Relaxed structures from a DFT study of an O vacancy near the interface of amorphous ZrO2 on amorphous Al2O3

They can include metastable forms and reference structures, such as a clean host or a free molecule. Learned potentials proposed many of the starting structures, and made any amorphous part.

A periodic cell (Al52O157Zr40, charge +2), relaxed in r2SCAN:
249
Lattice="11 0 0 0 11 0 0 0 23.5601" pbc="T T T"
O 0.738 4.495 0.116
Zr 0.045 6.531 0.134
Zr 1.158 9.42 0.321
Zr 4.657 2.367 0.387
O 9.668 3.101 0.482
O 3.715 5.395 0.477
O 7.114 7.287 0.512
O 2.4 0.092 0.573
Zr 8.174 1.836 0.734
Zr 4.535 9.976 0.882
O 10.189 8.307 1.122
Zr 8.098 8.92 1.077
O 1.759 7.513 1.16
O 4.394 7.806 1.28
O 7.522 4.973 1.379
O 8.652 10.981 1.498
O 0.922 1.882 1.628
Zr 5.385 5.808 1.74
O 6.34 9.838 1.707
O 5.107 3.772 1.936
O 4.241 1.293 1.989
Zr 0.087 3.748 2.142
O 10.27 5.79 2.067
O 1.106 9.698 2.446
O 6.997 1.708 2.484
Zr 2.174 0.594 2.715
O 3.705 9.962 2.801
Zr 2.968 7.952 3.038
O 1.668 4.258 3.09
Zr 8.341 5.21 3.141
Zr 10.68 7.966 3.122
O 8.501 8.944 3.143
O 3.943 6.214 3.299
O 6.678 6.546 3.266
Zr 7.489 10.906 3.315
O 9.499 3.478 3.505
Zr 5.243 2.5 3.556
O 1.341 7.008 3.755
O 6.981 3.953 4.229
O 3.548 1.191 4.266
O 9.316 6.832 4.291
O 8.992 0.553 4.49
O 1.085 0.919 4.454
O 6.244 9.591 4.513
O 4.348 3.923 4.649
Zr 2.589 5.183 4.626
Zr 7.431 7.842 4.692
O 10.811 8.991 4.927
Zr 4.393 10.269 4.917
O 6.436 1.368 4.96
O 3.378 8.638 4.968
Zr 8.338 2.52 5.118
Zr 10.675 10.923 5.518
O 1.844 3.523 5.671
O 7.188 6.259 5.949
Zr 5.71 4.781 6.023
O 1.318 6.028 6.113
O 8.437 8.795 6.147
Zr 2.41 1.608 6.153
O 10.111 2.158 6.26
O 9.923 5.246 6.342
Zr 10.457 7.26 6.268
O 3.954 5.937 6.37
O 4.135 0.493 6.501
O 7.566 3.525 6.693
O 1.407 10.975 6.791
Zr 0.578 4.225 7.137
O 4.779 3.214 7.21
O 0.875 8.116 7.437
O 7.875 0.945 7.548
O 10.026 10.546 7.501
Zr 5.742 1.382 7.596
Zr 8.31 5.249 7.731
Zr 2.684 6.948 7.684
Zr 7.946 9.888 7.739
O 1.457 2.415 7.942
O 6.252 5.295 8.046
O 9.308 7.176 7.965
O 5.958 10.284 7.981
O 3.267 8.819 8.207
Zr 9.723 1.677 8.269
O 9.914 3.806 8.471
O 1.423 5.465 8.534
Zr 0.957 9.853 8.519
O 3.994 1.029 8.967
Zr 4.958 4.186 9.1
O 6.164 2.43 9.295
O 3.971 6.072 9.406
O 0.091 0.738 9.535
Zr 4.296 10.009 9.523
O 8.435 9.4 9.59
O 8.45 5.553 9.745
O 3.103 3.665 9.794
Zr 2.183 1.788 9.872
O 0.051 8.796 10.043
O 2.225 10.507 9.997
O 8.969 2.11 10.1
Zr 9.482 7.443 10.051
O 5.776 8.482 10.148
O 2.141 7.391 10.363
Zr 2.012 5.363 10.525
O 0.744 3.696 10.687
Zr 9.539 4.021 10.688
O 5.76 10.955 10.782
O 5.516 4.066 11.114
O 10.636 6.071 11.149
Zr 4.464 7.234 11.079
Zr 5.563 1.889 11.193
Zr 7.22 9.634 11.259
Zr 10.16 0.798 11.492
O 3.634 1.694 11.507
O 3.679 9.056 11.47
Zr 1.557 8.945 11.642
O 8.418 7.879 11.669
O 1.233 1.431 11.823
O 8.183 0.347 11.979
O 8.205 4.426 12.21
O 3.213 5.905 12.211
O 6.146 6.564 12.232
O 10.106 2.688 12.3
Al 6.484 4.827 12.321
O 10.921 10.077 12.344
Al 0.816 3.161 12.419
Al 10.75 6.285 12.946
Al 2.702 1.232 12.966
O 6.456 2.133 12.982
O 1.113 7.454 13.089
O 0.624 4.771 13.244
Al 7.51 7.349 13.175
O 6.903 9.105 13.216
O 2.103 10.464 13.426
Al 8.105 1.352 13.557
O 2.178 2.904 13.578
O 9.072 6.317 13.723
O 4.246 0.643 13.817
Al 2.748 6.587 13.826
O 9.805 0.733 13.886
O 6.592 4.626 14.085
Al 0.306 10.668 14.091
Al 8.376 4.545 14.18
O 3.55 8.189 14.166
Al 5.607 1.534 14.442
Al 3.579 10.013 14.443
O 8.629 2.818 14.515
O 4.367 5.862 14.684
O 7.014 0.474 14.759
Al 1.51 4.077 14.866
O 6.757 7.304 14.942
Al 6.839 9.708 14.883
O 0.846 1.183 15.104
Al 10.21 2.108 15.127
Al 4.9 7.528 15.207
Al 5.378 4.613 15.34
O 1.941 5.815 15.257
O 10.799 9.622 15.41
O 10.824 3.808 15.523
O 5.172 9.495 15.484
O 5.206 2.811 15.608
O 8.215 9.163 15.846
O 8.42 5.198 15.996
O 3.076 10.813 15.958
Al 8.2 7.292 16.098
Al 2.183 1.333 16.238
O 2.394 3.188 16.179
O 9.979 7.056 16.387
O 9.627 1.189 16.526
Al 10.241 5.177 16.616
Al 9.322 10.39 16.557
Al 0.055 8.426 16.677
O 4.312 7.334 16.877
Al 2.275 6.24 16.989
O 5.851 4.889 17.087
Al 4.354 10.302 17.175
O 1.628 7.904 17.318
Al 5.504 2.396 17.364
O 5.307 0.724 17.512
Al 7.636 4.66 17.532
O 0.729 5.478 17.532
O 7.246 2.844 17.584
O 7.362 7.155 17.694
Al 8.497 1.627 17.768
O 10.345 9.649 17.822
O 2.482 1.539 17.943
O 8.027 10.94 17.854
Al 2.529 3.381 17.959
Al 5.62 7.621 18.002
O 9.589 4.377 18.133
O 3.188 5.181 18.109
O 5.526 9.335 18.213
O 2.974 10.062 18.378
O 4.384 3.156 18.6
Al 4.9 4.982 18.639
Al 2.137 8.643 18.842
Al 6.868 10.215 18.92
O 1.171 3.519 19.139
Al 0.162 5.009 19.196
O 9.146 2.038 19.33
O 7.62 5.118 19.285
Al 2.685 0.487 19.429
O 5.357 6.588 19.385
Al 10.703 10.35 19.398
Al 7.977 6.952 19.485
O 0.854 0.607 19.731
O 9.688 6.92 19.714
Al 8.824 3.824 19.77
O 7.544 8.79 19.776
O 0.714 8.982 19.85
O 1.098 6.244 20.119
O 3.077 7.892 20.102
O 6.705 0.396 20.312
Al 0.99 2.272 20.371
O 5.35 4.419 20.425
O 2.74 1.955 20.493
Al 3.962 3.187 20.527
O 9.45 10.735 20.549
Al 0.006 7.561 20.599
Al 8.275 1.254 20.709
O 10.268 4.232 20.726
O 3.797 10.612 20.727
Al 2.676 6.29 20.914
O 7.852 3.031 21.061
Al 5.682 6.067 21.163
O 2.979 4.516 21.274
O 7.284 6.905 21.333
Al 3.97 8.864 21.326
Al 5.273 0.318 21.448
Al 7.216 8.673 21.496
O 5.058 2.228 21.565
Al 6.366 3.469 21.785
O 4.304 6.955 21.904
O 5.637 9.357 21.868
O 0.443 2.384 22.078
O 0.07 8.098 22.321
Al 9.578 10.592 22.284
O 8.51 0.972 22.479
Al 10.362 3.844 22.512
O 6.266 5.058 22.608
O 1.92 6.327 22.568
O 8.435 9.283 22.631
O 9.434 5.533 22.878
Al 2.47 4.536 23.032
O 3.067 8.927 22.952
O 0.099 10.947 23.079
O 5.137 0.438 23.238
Al 7.722 5.817 23.282
Al 1.311 1.502 23.438
O 6.615 2.707 23.437
O 2.756 2.766 23.376
Al 3.278 7.113 23.532

A periodic cell (Al52O157Zr40), relaxed in r2SCAN:
249
Lattice="11 0 0 0 11 0 0 0 23.5601" pbc="T T T"
O 0.721 4.519 0.107
Zr 0.023 6.551 0.183
Zr 1.122 9.481 0.319
Zr 4.618 2.243 0.438
O 2.32 0.151 0.5
O 9.611 3.094 0.509
O 3.846 5.362 0.488
O 6.985 7.21 0.499
Zr 8.104 1.808 0.801
O 9.893 8.185 1.009
Zr 7.936 8.889 1.036
Zr 4.425 9.998 1.041
O 1.383 7.638 1.442
O 4.328 7.733 1.43
O 8.52 10.932 1.378
O 7.451 4.946 1.544
O 0.855 1.935 1.627
O 6.231 9.788 1.789
Zr 5.393 5.733 1.914
O 4.299 1.028 1.994
O 5 3.63 2.041
O 10.202 5.769 2.071
Zr 0.015 3.79 2.16
O 0.584 9.958 2.259
O 6.926 1.623 2.558
O 3.181 9.811 2.655
Zr 2.022 0.596 2.754
Zr 10.633 8.168 2.943
O 1.652 4.314 3.04
O 8.474 8.983 3.1
Zr 2.966 7.854 3.235
Zr 8.353 5.362 3.317
O 6.683 6.681 3.346
O 3.937 6.072 3.366
Zr 7.421 10.796 3.415
Zr 5.168 2.322 3.619
O 9.538 3.602 3.6
O 1.19 7.063 3.951
O 3.261 1.597 4.105
O 9.031 0.735 4.244
O 7.018 4.007 4.233
O 9.431 6.961 4.33
O 0.96 0.749 4.471
O 6.061 9.62 4.491
Zr 2.724 4.875 4.615
O 4.46 3.855 4.747
O 10.944 9.054 4.839
Zr 7.469 7.989 4.855
Zr 8.358 2.552 5.061
O 3.454 8.327 5.099
O 6.486 1.511 5.152
Zr 10.384 10.848 5.544
O 1.736 3.363 5.627
O 8.512 9.578 5.717
O 7.431 6.161 5.85
Zr 0.116 7.158 5.789
Zr 2.338 1.4 5.995
Zr 5.883 4.754 6.028
O 1.687 5.863 6.124
Zr 4.773 9.45 6.112
O 4.187 0.437 6.257
O 10.049 2.006 6.304
O 10.202 5.441 6.48
O 4.197 5.88 6.489
O 7.768 3.596 6.706
O 1.329 10.841 6.78
O 4.915 3.225 7.209
Zr 0.694 4.135 7.227
O 1.03 8.043 7.396
Zr 5.757 1.354 7.452
O 7.788 0.811 7.631
Zr 8.44 5.412 7.632
O 9.955 10.467 7.588
Zr 2.893 6.863 7.691
Zr 7.881 9.585 7.66
O 1.599 2.349 7.915
O 8.883 7.577 7.937
O 3.738 8.71 7.941
O 5.859 10.23 7.873
O 6.402 5.294 8.061
Zr 9.534 1.622 8.278
Zr 0.748 9.841 8.449
O 10.007 3.749 8.453
O 1.553 5.429 8.539
O 3.969 0.945 8.829
Zr 5.077 4.168 9.054
O 6.158 2.37 9.258
O 4.087 6.037 9.437
O 0.028 0.757 9.526
Zr 4.313 10.012 9.522
O 8.61 5.608 9.654
O 8.489 9.547 9.68
Zr 2.254 1.75 9.777
O 3.194 3.631 9.808
O 2.198 10.4 9.83
Zr 9.419 7.534 9.992
O 8.929 2.18 10.147
O 5.825 8.483 10.143
O 0.08 8.714 10.056
O 2.295 7.417 10.273
Zr 2.109 5.349 10.506
Zr 9.617 4.073 10.642
O 0.799 3.737 10.662
O 5.798 10.956 10.661
O 5.61 4.038 11.095
O 10.659 6.102 11.121
Zr 4.512 7.257 11.075
Zr 5.67 1.884 11.169
Zr 7.26 9.678 11.247
O 3.732 1.589 11.439
Zr 10.164 0.844 11.466
O 3.705 9.103 11.455
Zr 1.578 8.955 11.571
O 8.406 7.89 11.659
O 1.299 1.44 11.754
O 8.162 0.421 11.991
O 8.26 4.468 12.189
O 3.252 5.93 12.207
O 6.169 6.562 12.237
O 10.182 2.713 12.295
Al 6.533 4.829 12.311
O 10.943 10.111 12.306
Al 0.888 3.171 12.374
Al 2.754 1.228 12.901
Al 10.783 6.298 12.891
O 6.468 2.165 13.01
O 1.153 7.471 13.039
O 0.685 4.789 13.224
Al 7.527 7.374 13.165
O 6.931 9.128 13.224
O 2.122 10.477 13.4
O 2.24 2.909 13.54
Al 8.111 1.377 13.57
O 9.112 6.348 13.718
O 4.263 0.646 13.822
Al 2.755 6.606 13.81
O 9.805 0.74 13.891
O 6.626 4.641 14.079
Al 0.321 10.685 14.06
Al 8.416 4.579 14.158
O 3.566 8.203 14.153
Al 5.613 1.548 14.444
Al 3.585 10.025 14.434
O 8.661 2.849 14.498
O 4.38 5.871 14.671
O 7.024 0.498 14.776
Al 1.533 4.096 14.838
O 6.767 7.316 14.935
Al 6.85 9.729 14.883
O 0.864 1.211 15.065
Al 10.236 2.135 15.102
Al 4.91 7.54 15.193
Al 5.397 4.626 15.324
O 1.948 5.841 15.257
O 10.826 9.652 15.406
O 10.845 3.844 15.509
O 5.179 9.509 15.477
O 5.205 2.826 15.602
O 8.232 9.183 15.839
O 8.432 5.225 15.982
O 3.065 10.812 15.956
Al 8.212 7.308 16.081
Al 2.183 1.346 16.22
O 2.39 3.2 16.168
O 9.985 7.089 16.393
O 9.665 1.234 16.519
Al 9.331 10.433 16.539
Al 10.246 5.197 16.62
Al 0.055 8.463 16.691
O 4.302 7.357 16.856
Al 2.261 6.263 16.993
O 5.845 4.904 17.073
Al 4.339 10.304 17.179
O 1.626 7.932 17.343
Al 5.497 2.406 17.361
O 5.295 0.729 17.497
Al 7.632 4.68 17.516
O 7.24 2.862 17.562
O 0.709 5.529 17.564
Al 8.519 1.675 17.748
O 7.359 7.156 17.668
O 8.015 -0.001 17.791
O 10.338 9.697 17.822
O 2.443 1.548 17.933
Al 2.503 3.392 17.961
Al 5.612 7.619 17.986
O 9.564 4.38 18.114
O 3.168 5.181 18.084
O 5.524 9.338 18.202
O 2.966 10.079 18.398
O 4.368 3.159 18.582
Al 4.872 4.978 18.627
Al 2.122 8.667 18.878
Al 6.868 10.261 18.862
O 1.131 3.557 19.135
Al 0.12 5.068 19.235
O 9.143 2.051 19.325
O 7.602 5.134 19.265
O 5.3 6.582 19.344
Al 2.646 0.517 19.441
Al 8.023 6.978 19.434
Al 10.663 10.376 19.427
O 0.821 0.634 19.738
O 9.751 6.857 19.653
O 7.668 8.868 19.655
Al 8.788 3.834 19.77
O 0.671 8.991 19.85
O 1.098 6.228 20.238
O 3.028 7.918 20.17
O 6.673 0.428 20.26
Al 0.94 2.312 20.375
O 5.302 4.425 20.424
O 2.697 2.008 20.472
Al 3.929 3.217 20.577
Al 10.999 7.565 20.624
O 9.419 10.775 20.583
Al 8.24 1.272 20.699
O 10.222 4.236 20.739
O 3.709 10.653 20.761
O 7.784 3.022 21.013
Al 2.679 6.315 21.021
Al 5.757 6.066 21.11
O 7.276 6.988 21.148
Al 3.949 8.911 21.348
Al 5.248 0.301 21.437
O 2.95 4.54 21.354
Al 7.226 8.724 21.354
O 5.02 2.22 21.587
O 5.64 9.381 21.657
Al 6.34 3.449 21.818
O 4.374 6.946 21.886
O 0.411 2.41 22.087
O 0.083 8.089 22.327
Al 9.47 10.63 22.34
O 8.423 1.028 22.478
Al 10.323 3.861 22.547
O 6.406 5.064 22.517
O 8.334 9.301 22.59
O 2.019 6.407 22.743
O 9.395 5.514 22.926
O 3.144 8.892 23.039
Al 2.493 4.551 23.126
O 0.025 10.957 23.053
O 5.098 0.349 23.226
O 2.747 2.779 23.435
Al 1.256 1.536 23.456
O 6.544 2.718 23.489
Al 7.723 5.709 23.482
Al 3.524 7.088 23.512

A periodic cell (Al52O157Zr40), relaxed in r2SCAN:
249
Lattice="11 0 0 0 11 0 0 0 23.5601" pbc="T T T"
O 0.735 4.45 0.07
Zr 0.015 6.495 0.115
Al 3.262 7.072 0.083
O 7.136 7.46 0.107
Zr 1.16 9.425 0.318
Zr 4.632 2.178 0.403
O 2.406 0.097 0.522
O 9.67 3.064 0.509
O 3.697 5.341 0.522
Zr 8.159 1.819 0.802
Zr 4.54 9.942 1.006
O 1.592 7.511 1.207
O 10.071 8.132 1.223
O 7.555 5.117 1.337
O 4.487 7.677 1.33
Zr 8.097 8.862 1.291
O 8.564 10.942 1.457
O 0.945 1.863 1.636
Zr 5.463 5.574 1.647
O 5.053 3.581 1.937
O 4.354 1.008 1.996
O 10.421 5.726 2.025
O 6.262 9.751 1.954
Zr 0.116 3.727 2.143
O 0.804 9.827 2.302
O 7.057 1.792 2.612
Zr 2.16 0.52 2.726
O 3.395 9.754 2.722
O 7.028 6.964 3.016
Zr 0.227 7.883 3.013
O 1.706 4.33 3.075
Zr 8.475 5.484 3.149
O 4.392 5.895 3.32
Zr 3.832 7.838 3.338
O 8.502 9.184 3.34
O 9.572 3.592 3.49
Zr 7.536 10.978 3.456
Zr 5.157 2.388 3.624
O 2.055 7.128 3.824
O 3.301 1.571 4.108
O 7.131 4.283 4.201
O 9.686 6.92 4.176
O 1.007 0.783 4.444
O 9.05 0.743 4.596
Zr 2.688 5.099 4.623
O 4.437 3.89 4.721
Zr 7.329 8.112 4.827
O 0.236 8.872 4.829
O 5.026 8.122 4.912
O 6.513 10.149 4.973
Zr 8.418 2.752 5.081
O 6.464 1.824 5.175
Zr 10.634 10.668 5.43
O 1.883 3.483 5.686
Zr 5.811 4.896 5.95
O 7.335 6.355 5.881
Zr 2.394 1.487 6.001
O 1.291 6.005 6.047
O 8.889 8.906 6.007
Zr 10.451 7.28 6.164
O 4.241 0.588 6.307
O 10.108 2.51 6.321
O 9.872 5.282 6.294
Zr 4.957 9.572 6.334
O 3.906 5.974 6.355
O 7.522 3.666 6.712
O 1.397 10.869 6.745
Zr 0.5 4.191 7.027
O 4.794 3.366 7.196
Zr 5.826 1.594 7.332
O 0.939 8.163 7.434
O 7.898 1.012 7.5
O 10.007 10.649 7.453
Zr 7.912 9.9 7.581
Zr 8.305 5.356 7.724
Zr 2.631 6.909 7.667
O 1.309 2.377 7.94
O 9.337 7.22 7.948
O 3.714 8.78 7.875
O 6.24 5.449 8.002
O 5.896 10.501 7.984
Zr 9.697 1.767 8.226
O 9.871 3.927 8.514
O 1.409 5.439 8.491
Zr 0.726 9.92 8.49
O 3.838 1.042 8.88
Zr 4.984 4.257 9.033
O 6.112 2.469 9.226
O 3.961 6.094 9.401
O 10.995 0.735 9.549
O 8.332 9.396 9.483
Zr 4.247 10.108 9.553
Zr 2.156 1.835 9.772
O 3.11 3.69 9.762
O 8.378 5.626 9.769
O 2.151 10.422 9.861
Zr 9.405 7.475 10.019
O 8.95 2.178 10.084
O 5.72 8.548 10.139
O 10.98 8.792 10.06
O 2.17 7.456 10.226
Zr 2.014 5.385 10.45
O 5.712 0.003 10.733
O 0.737 3.76 10.678
Zr 9.526 4.088 10.661
Zr 5.562 1.961 11.137
O 5.511 4.113 11.088
O 10.598 6.111 11.129
Zr 4.428 7.283 11.052
Zr 7.193 9.677 11.203
Zr 10.124 0.862 11.472
O 3.647 1.68 11.474
O 3.618 9.112 11.461
Zr 1.497 8.971 11.59
O 8.379 7.955 11.664
O 1.225 1.464 11.765
O 8.137 0.394 11.942
O 8.181 4.458 12.2
O 3.169 5.974 12.187
O 6.116 6.616 12.212
O 10.096 2.735 12.283
Al 6.468 4.883 12.291
O 10.885 10.117 12.319
Al 0.805 3.195 12.39
Al 2.681 1.248 12.919
Al 10.725 6.305 12.919
O 6.401 2.146 12.97
O 1.086 7.481 13.051
Al 7.476 7.407 13.163
O 6.851 9.154 13.191
O 0.592 4.792 13.253
O 2.054 10.492 13.403
Al 8.054 1.38 13.538
O 2.14 2.906 13.567
O 9.047 6.353 13.702
Al 2.716 6.613 13.823
O 4.175 0.666 13.861
O 9.76 0.76 13.871
Al 8.351 4.577 14.146
O 6.568 4.684 14.057
Al 0.261 10.686 14.079
O 3.502 8.214 14.185
Al 5.556 1.552 14.444
Al 3.51 10.03 14.448
O 8.59 2.847 14.496
O 6.978 0.501 14.74
O 4.333 5.913 14.694
Al 1.471 4.064 14.866
O 6.735 7.336 14.937
Al 6.808 9.738 14.866
O 0.784 1.18 15.135
Al 10.152 2.11 15.138
Al 4.874 7.576 15.228
Al 5.365 4.667 15.318
O 1.907 5.811 15.258
O 10.772 9.621 15.402
O 5.165 2.885 15.55
O 10.787 3.807 15.529
O 5.148 9.51 15.483
O 8.186 9.182 15.827
O 8.386 5.218 15.985
O 2.977 10.728 15.985
Al 8.166 7.312 16.116
O 2.347 3.158 16.184
Al 2.146 1.289 16.251
O 9.952 7.069 16.391
O 9.518 1.172 16.515
Al 10.197 5.172 16.621
Al 9.29 10.373 16.574
Al 0.045 8.433 16.677
O 4.348 7.41 16.912
Al 2.197 6.209 16.999
O 5.842 4.898 17.073
Al 4.359 10.266 17.168
O 5.218 0.76 17.26
Al 5.444 2.42 17.295
O 1.615 7.892 17.33
O 7.19 2.804 17.544
Al 7.625 4.596 17.503
O 0.668 5.481 17.557
O 7.369 7.223 17.74
Al 8.399 1.559 17.789
O 10.341 9.654 17.828
O 8.011 10.856 17.931
O 2.452 1.507 17.956
Al 2.507 3.351 17.964
O 9.541 4.32 18.101
O 3.171 5.167 18.063
Al 5.628 7.655 18.064
O 5.582 9.382 18.297
O 3.003 10.032 18.414
O 4.364 3.146 18.584
Al 4.883 4.972 18.626
Al 2.139 8.62 18.865
O 1.149 3.518 19.137
Al 6.994 10.061 19.111
Al 0.108 5.013 19.23
O 7.585 5.076 19.234
O 9.065 2.012 19.328
O 5.324 6.559 19.4
Al 10.678 10.333 19.433
Al 2.674 0.455 19.458
Al 7.99 6.891 19.528
O 0.84 0.585 19.745
O 9.727 6.779 19.684
Al 8.777 3.791 19.764
O 0.683 8.943 19.837
O 7.605 8.666 20.008
O 1.101 6.203 20.17
O 3.05 7.874 20.151
O 6.703 0.369 20.341
Al 0.975 2.265 20.372
O 5.344 4.367 20.437
O 2.729 1.943 20.48
Al 3.962 3.152 20.558
Al 10.992 7.523 20.607
O 9.428 10.728 20.583
Al 8.25 1.252 20.748
O 10.237 4.16 20.709
O 3.76 10.572 20.794
Al 2.671 6.273 20.98
O 7.803 3.038 21.076
Al 5.64 5.996 21.178
O 2.977 4.49 21.298
O 7.313 6.684 21.311
Al 3.968 8.808 21.393
Al 5.294 0.201 21.476
O 5.033 2.167 21.608
Al 7.226 8.438 21.836
O 5.648 9.27 21.823
Al 6.33 3.418 21.861
O 4.293 6.905 21.933
O 0.442 2.357 22.075
O 0.024 8.076 22.312
Al 9.533 10.604 22.343
O 8.522 1.028 22.497
Al 10.343 3.799 22.523
O 1.936 6.319 22.628
O 6.175 5.013 22.692
O 9.419 5.467 22.838
O 8.44 9.33 22.779
O 3.103 8.856 23.047
Al 2.472 4.488 23.059
O 0.092 10.941 23.064
Al 7.71 5.839 23.184
O 5.223 0.313 23.257
Al 1.295 1.471 23.447
O 2.768 2.723 23.392
O 6.579 2.658 23.495

A periodic cell (Al52O157Zr40, charge +2), relaxed in HSE06:
249
Lattice="11 0 0 0 11 0 0 0 23.5601" pbc="T T T"
O 0.72 4.5 0.093
Zr 10.99 6.508 0.193
Zr 1.16 9.473 0.256
Zr 4.622 2.228 0.431
O 2.344 0.144 0.475
O 9.62 3.057 0.505
O 3.855 5.368 0.49
O 6.895 7.243 0.46
Zr 8.093 1.805 0.777
Zr 4.402 10.001 1.025
O 9.723 7.993 1.101
Zr 7.878 8.879 1.072
O 7.42 4.975 1.431
O 1.292 7.68 1.44
O 4.284 7.735 1.423
O 8.406 10.931 1.431
O 0.882 1.897 1.6
Zr 5.388 5.734 1.877
O 6.156 9.754 1.898
O 4.284 1.032 2.007
O 4.99 3.644 2.043
O 10.216 5.614 2.018
Zr 0.036 3.724 2.132
O 0.538 9.983 2.196
O 6.9 1.666 2.563
O 3.131 9.806 2.608
Zr 2.014 0.591 2.727
Zr 10.644 8.258 2.909
O 1.66 4.305 3.026
Zr 8.402 5.3 3.131
O 8.463 9.055 3.131
Zr 2.939 7.847 3.178
O 6.768 6.664 3.28
O 3.944 6.103 3.378
Zr 7.323 10.85 3.396
O 9.508 3.512 3.524
Zr 5.119 2.366 3.615
O 1.161 7.105 3.911
O 3.2 1.651 4.087
O 7.051 4.103 4.24
O 9.405 6.908 4.242
O 8.924 0.647 4.321
O 0.91 0.751 4.445
Zr 2.71 4.868 4.574
Zr 7.581 7.924 4.725
O 6.129 9.48 4.71
O 4.458 3.893 4.777
O 10.886 9.073 4.828
Zr 8.327 2.577 5.034
O 3.378 8.442 5.024
O 6.45 1.531 5.106
O 1.66 3.416 5.619
Zr 10.371 10.869 5.55
Zr 0.176 7.205 5.765
O 8.488 9.335 5.913
Zr 2.232 1.462 5.953
O 7.261 6.426 6.024
Zr 5.908 4.779 6.056
O 1.743 5.912 6.1
Zr 4.58 9.584 6.084
O 4.087 0.47 6.223
O 9.988 1.975 6.274
O 7.838 3.746 6.621
O 10.231 5.592 6.577
O 4.261 5.942 6.574
O 1.278 10.884 6.767
O 5.012 3.217 7.211
Zr 0.711 4.201 7.259
O 1.054 8.087 7.371
Zr 5.744 1.343 7.539
O 9.956 10.526 7.61
O 7.782 0.859 7.737
Zr 8.426 5.529 7.667
Zr 2.918 6.874 7.718
O 5.954 10.097 7.661
Zr 8.012 9.68 7.812
O 1.626 2.381 7.895
O 3.755 8.759 7.889
O 6.438 5.254 8.111
O 8.774 7.65 8.107
Zr 9.59 1.669 8.296
O 10.067 3.743 8.441
O 1.617 5.447 8.538
Zr 0.772 9.868 8.472
O 4.037 0.878 8.795
Zr 5.103 4.16 9.087
O 6.145 2.364 9.289
O 0.074 0.781 9.518
O 4.13 6.025 9.487
Zr 4.333 9.975 9.565
O 8.681 5.612 9.655
Zr 2.275 1.745 9.77
O 3.219 3.608 9.798
O 8.569 9.64 9.784
O 2.231 10.41 9.802
O 0.118 8.719 10.043
O 8.983 2.197 10.149
Zr 9.447 7.541 10.078
O 5.827 8.504 10.151
O 2.34 7.419 10.251
Zr 2.172 5.356 10.513
O 5.852 10.966 10.584
O 0.837 3.787 10.672
Zr 9.655 4.083 10.665
O 5.629 4.01 11.113
Zr 4.541 7.256 11.112
Zr 5.682 1.872 11.206
O 10.659 6.124 11.156
Zr 7.271 9.704 11.303
O 3.752 1.538 11.409
O 3.712 9.107 11.442
Zr 10.177 0.863 11.484
Zr 1.587 8.947 11.593
O 1.329 1.46 11.715
O 8.398 7.915 11.689
O 8.158 0.447 11.998
O 8.284 4.461 12.173
O 3.269 5.944 12.208
O 6.19 6.555 12.226
O 10.222 2.728 12.277
Al 6.564 4.818 12.314
O 10.973 10.127 12.288
Al 0.922 3.184 12.374
Al 2.766 1.221 12.894
Al 10.807 6.291 12.925
O 6.461 2.159 13.03
O 1.172 7.478 13.03
O 0.717 4.79 13.239
Al 7.53 7.367 13.194
O 6.921 9.132 13.238
O 2.131 10.478 13.39
O 2.252 2.891 13.539
Al 8.112 1.382 13.588
O 9.125 6.336 13.722
O 4.27 0.646 13.821
Al 2.786 6.598 13.835
O 9.828 0.759 13.851
O 6.651 4.659 14.075
O 3.581 8.205 14.147
Al 0.329 10.692 14.068
Al 8.435 4.585 14.176
Al 3.589 10.028 14.444
Al 5.613 1.541 14.477
O 8.677 2.853 14.484
O 4.399 5.886 14.67
O 7.034 0.493 14.779
Al 1.536 4.083 14.852
O 6.782 7.322 14.944
Al 6.852 9.728 14.905
O 0.857 1.205 15.08
Al 10.239 2.134 15.108
Al 4.919 7.553 15.21
Al 5.421 4.643 15.323
O 1.961 5.832 15.267
O 10.816 9.651 15.399
O 10.843 3.844 15.515
O 5.18 9.511 15.48
O 5.216 2.854 15.589
O 8.231 9.18 15.857
O 8.434 5.223 15.998
O 3.056 10.8 15.958
Al 8.219 7.308 16.106
Al 2.182 1.336 16.23
O 2.388 3.186 16.174
O 9.991 7.087 16.391
O 9.622 1.221 16.501
Al 10.239 5.191 16.635
Al 9.33 10.423 16.554
Al 0.058 8.463 16.683
O 4.34 7.366 16.869
Al 2.232 6.25 17.007
O 5.851 4.9 17.079
Al 4.346 10.309 17.18
Al 5.49 2.429 17.348
O 1.625 7.927 17.344
O 5.279 0.755 17.418
Al 7.634 4.68 17.537
O 7.237 2.862 17.577
O 0.692 5.527 17.584
O 7.377 7.147 17.694
Al 8.496 1.657 17.754
O 10.358 9.695 17.822
O 8.027 10.972 17.832
O 2.424 1.54 17.941
Al 2.501 3.382 17.964
Al 5.636 7.632 18.001
O 9.555 4.379 18.131
O 3.158 5.186 18.085
O 5.543 9.357 18.212
O 2.974 10.072 18.407
O 4.349 3.159 18.569
Al 4.861 4.982 18.614
Al 2.114 8.665 18.878
Al 6.899 10.221 18.91
O 1.136 3.559 19.143
O 9.131 2.032 19.329
Al 0.111 5.059 19.253
O 7.601 5.121 19.295
Al 2.639 0.51 19.441
O 5.323 6.581 19.352
Al 10.665 10.366 19.43
Al 8.018 6.947 19.473
O 9.739 6.848 19.704
O 7.638 8.812 19.716
O 0.817 0.623 19.752
Al 8.785 3.809 19.773
O 0.666 8.98 19.869
O 3.014 7.907 20.169
O 6.674 0.405 20.285
O 1.077 6.217 20.275
Al 0.94 2.306 20.368
O 5.292 4.404 20.399
O 2.695 1.997 20.476
Al 3.919 3.211 20.568
O 9.408 10.742 20.584
Al 8.241 1.253 20.706
O 10.221 4.199 20.743
Al 10.992 7.563 20.654
O 3.713 10.642 20.769
O 7.788 2.999 21.031
Al 2.667 6.308 21.023
Al 5.738 6.04 21.092
O 7.286 6.942 21.234
Al 3.951 8.901 21.326
Al 5.246 0.286 21.445
O 2.955 4.541 21.361
Al 7.21 8.686 21.416
O 5.003 2.211 21.601
O 5.631 9.367 21.691
Al 6.33 3.429 21.803
O 4.365 6.939 21.868
O 0.422 2.391 22.086
Al 9.475 10.598 22.331
O 0.064 8.094 22.379
O 8.44 1.002 22.493
Al 10.32 3.835 22.539
O 6.347 5.035 22.504
O 8.321 9.293 22.647
O 2.013 6.405 22.766
O 9.383 5.509 22.909
O 3.143 8.888 23.028
O 0.03 10.921 23.045
Al 2.496 4.55 23.12
O 5.112 0.34 23.247
Al 1.287 1.531 23.426
O 2.767 2.782 23.443
Al 7.679 5.788 23.353
O 6.535 2.696 23.489
Al 3.538 7.08 23.481
